Relaxed structures: Fm-3m GeTe(100) on Fm-3m NiO(100)

2 cells of GeTe(100) on 2 of NiO(100), with [010] along [01-1]; the film is strained by −1.2% and −1.4% in the plane and +0.2% along its normal. The learned potential PET-MAD placed the film on the substrate, for up to three pairs of terminations. DFT then relaxed up to 6 Å on each side of the interface, with the rest of the substrate held and the rest of the film rigid, and the same atoms of each slab alone.

The interface (16 Ge, 36 Ni, 36 O and 16 Te atoms), relaxed in r2SCAN+rVV10:
104
Lattice="0 5.8625 0 -5.8727 0 0 0 0 53.76" pbc="T T F"
O -4.407 1.442 6.509
O -1.47 1.442 6.509
Ni -2.939 2.907 6.524
Ni -0.003 2.907 6.524
O -4.407 4.373 6.509
O -1.471 4.373 6.509
Ni -2.939 5.839 6.521
Ni -0.003 5.839 6.521
Ni -4.407 1.441 8.62
Ni -1.471 1.441 8.62
O -2.939 2.906 8.642
O -0.003 2.906 8.642
Ni -4.407 4.372 8.62
Ni -1.471 4.372 8.62
O -2.938 5.838 8.638
O -0.002 5.838 8.638
O -4.405 1.441 10.741
O -1.469 1.441 10.741
Ni -2.937 2.906 10.723
Ni -0.001 2.906 10.723
O -4.406 4.372 10.741
O -1.469 4.372 10.741
Ni -2.938 5.838 10.723
Ni -0.001 5.838 10.723
Ni -4.404 1.44 12.833
Ni -1.468 1.44 12.833
O -2.936 2.906 12.833
O 0 2.906 12.833
Ni -4.404 4.371 12.833
Ni -1.468 4.371 12.833
O -2.936 5.837 12.833
O 0 5.837 12.833
O -4.404 1.445 14.907
O -1.468 1.445 14.907
Ni -2.936 2.911 14.907
Ni 0 2.911 14.907
O -4.404 4.376 14.907
O -1.468 4.376 14.907
Ni -2.936 5.842 14.907
Ni 0 5.842 14.907
Ni -4.404 1.45 16.982
Ni -1.468 1.45 16.982
O -2.936 2.916 16.982
O 0 2.916 16.982
Ni -4.404 4.382 16.982
Ni -1.468 4.382 16.982
O -2.936 5.847 16.982
O 0 5.847 16.982
O -4.406 1.452 19.059
O -1.469 1.452 19.058
Ni -2.937 2.917 19.064
Ni -0.001 2.917 19.063
O -4.405 4.383 19.058
O -1.469 4.383 19.059
Ni -2.937 5.849 19.063
Ni -0.001 5.849 19.064
Ni -4.406 1.457 21.145
Ni -1.471 1.456 21.144
O -2.939 2.918 21.145
O -0.002 2.921 21.135
Ni -4.407 4.387 21.144
Ni -1.469 4.388 21.145
O -0.002 5.849 21.145
O -2.939 5.852 21.135
Ni -5.867 0.007 23.241
O -4.405 1.465 23.164
O -1.472 1.46 23.159
Ni -2.93 2.939 23.241
Ni -0.006 2.923 23.217
O -4.408 4.391 23.159
O -1.469 4.396 23.163
Ni -2.942 5.855 23.217
Ge -3.201 2.663 25.818
Ge -0.265 5.594 25.818
Te -0.056 2.861 25.956
Te -2.992 5.792 25.956
Te -2.964 2.888 28.748
Te -0.027 5.818 28.748
Ge -0.149 2.768 28.775
Ge -3.083 5.701 28.775
Ge -2.965 2.898 31.785
Te -0.029 2.898 31.785
Te -2.965 5.829 31.785
Ge -0.029 5.829 31.785
Te -2.965 2.898 34.762
Ge -0.029 2.898 34.762
Ge -2.965 5.829 34.762
Te -0.029 5.829 34.762
Ge -2.965 2.898 37.739
Te -0.029 2.898 37.739
Te -2.965 5.829 37.739
Ge -0.029 5.829 37.739
Te -2.965 2.898 40.717
Ge -0.029 2.898 40.717
Ge -2.965 5.829 40.717
Te -0.029 5.829 40.717
Te -5.844 2.848 43.72
Te -2.908 5.779 43.72
Ge -0.09 0.014 43.842
Ge -3.026 2.945 43.842
Ge -3.083 0.07 46.498
Ge -0.147 3.002 46.498
Te -2.894 2.832 46.694
Te -5.831 5.764 46.694

The strained slab of Fm-3m GeTe(100) alone (16 Ge and 16 Te atoms), relaxed in r2SCAN+rVV10:
32
Lattice="0 5.8625 0 -5.8727 0 0 0 0 34.56" pbc="T T F"
Te -0.094 2.704 6.846
Te -3.03 5.636 6.846
Ge -3.202 2.853 7.045
Ge -0.265 5.784 7.045
Ge -0.218 2.807 9.68
Ge -3.154 5.738 9.68
Te -3.034 2.706 9.803
Te -0.098 5.637 9.803
Ge -3.076 2.747 12.816
Te -0.139 2.747 12.816
Te -3.076 5.678 12.816
Ge -0.139 5.678 12.816
Te -3.076 2.747 15.793
Ge -0.139 2.747 15.793
Ge -3.076 5.678 15.793
Te -0.139 5.678 15.793
Ge -3.076 2.747 18.77
Te -0.139 2.747 18.77
Te -3.076 5.678 18.77
Ge -0.139 5.678 18.77
Te -3.076 2.747 21.748
Ge -0.139 2.747 21.748
Ge -3.076 5.678 21.748
Te -0.139 5.678 21.748
Te -0.082 2.697 24.751
Te -3.018 5.628 24.751
Ge -3.137 2.794 24.873
Ge -0.2 5.725 24.873
Ge -0.257 2.85 27.529
Ge -3.193 5.781 27.529
Te -3.005 2.681 27.725
Te -0.069 5.612 27.725
